Relaxed structures from a DFT study of the surface groups on α-cristobalite SiO2(101) with 4.9 single silanols per nm²

They can include metastable forms, forms that only their symmetry keeps from distorting, and reference structures, such as a clean host or a free molecule. Many lattices were held, and may come from another functional. Learned potentials proposed many of the starting structures, and made any amorphous part.

A slab (16 H, 64 O and 32 Si atoms), relaxed in HSE06-D3(BJ) with the first 40 atoms held:
112
Lattice="12.8567 0 0 -2.0524 12.6918 0 0 0 18" pbc="T T F"
H 7.08 2.814 4.75
H 3.353 5.987 4.75
H -0.375 9.16 4.75
H 8.755 12.333 4.75
H 1.73 0.184 5.224
H 10.859 3.357 5.224
H 7.132 6.53 5.224
H 3.405 9.703 5.224
O 5.86 1.102 6.082
Si 6.589 2.542 6.105
O 2.133 4.275 6.082
Si 2.862 5.715 6.105
O 11.262 7.448 6.082
Si -0.866 8.888 6.105
O 7.535 10.621 6.082
Si 8.264 12.061 6.105
O 9.266 0.518 6.524
O 5.539 3.691 6.524
O 1.812 6.864 6.524
O 10.941 10.037 6.524
Si 2.254 0.294 6.593
O 0 2.816 6.648
Si 11.383 3.467 6.593
O 9.129 5.989 6.648
Si 7.656 6.64 6.593
O 5.402 9.162 6.648
Si 3.929 9.813 6.593
O 1.675 12.335 6.648
O 2.383 1.84 7.04
O 11.512 5.013 7.04
O 7.785 8.186 7.04
O 4.058 11.358 7.04
Si 5.232 0.017 7.095
Si 1.505 3.19 7.095
Si 10.634 6.363 7.095
Si 6.907 9.536 7.095
O 7.806 2.577 7.164
O 4.078 5.75 7.164
O 0.351 8.923 7.164
O 9.48 12.096 7.164
Si 9.104 1.72 7.599
O 10.405 2.672 7.606
Si 5.377 4.893 7.599
O 6.678 5.845 7.606
Si 1.649 8.066 7.599
O 2.951 9.018 7.606
Si 10.779 11.239 7.599
O -0.776 12.191 7.606
O 5.242 0.65 8.572
O 1.515 3.823 8.572
O 10.644 6.996 8.572
O 6.917 10.169 8.572
O 8.907 1.154 9.096
O 5.18 4.327 9.096
O 1.453 7.5 9.096
O 10.582 10.673 9.095
Si 4.586 0.401 10.015
O 0.091 2.152 10.007
Si 0.858 3.574 10.015
O 9.221 5.325 10.007
Si 9.988 6.747 10.015
O 5.494 8.498 10.007
Si 6.26 9.92 10.015
O 1.767 11.671 10.007
O 3.56 1.595 10.359
O -0.168 4.768 10.359
O 8.962 7.941 10.359
O 5.234 11.114 10.359
Si 9.374 1.352 10.631
Si 5.647 4.525 10.631
Si 1.92 7.698 10.631
Si 11.049 10.871 10.631
O 10.851 0.762 10.858
O 7.124 3.935 10.858
O 3.397 7.108 10.858
O -0.331 10.281 10.858
O 9.471 2.908 11.034
O 5.743 6.081 11.035
O 2.016 9.254 11.035
O -1.711 12.427 11.034
O 5.761 0.438 11.12
Si 12.39 1.123 11.132
O 2.034 3.611 11.12
Si 8.663 4.296 11.132
O 11.163 6.784 11.12
Si 4.936 7.469 11.132
O 7.436 9.957 11.12
Si 1.208 10.642 11.131
Si 3.336 2.732 11.489
Si -0.391 5.905 11.489
Si 8.738 9.078 11.489
Si 5.011 12.251 11.489
O 8.341 0.54 11.571
O 4.614 3.713 11.571
O 0.887 6.886 11.571
O 10.016 10.059 11.571
O -0.27 1.805 12.597
O 8.86 4.979 12.597
O 5.133 8.151 12.597
O 1.406 11.325 12.597
O 2.97 2.033 12.911
O -0.757 5.207 12.912
O 8.372 8.38 12.912
O 4.645 11.553 12.912
H 0.622 1.751 12.96
H 9.751 4.919 12.962
H 6.024 8.093 12.962
H 2.296 11.268 12.961
H 3.35 1.17 13.095
H -0.378 4.344 13.095
H 8.75 7.517 13.095
H 5.023 10.689 13.095
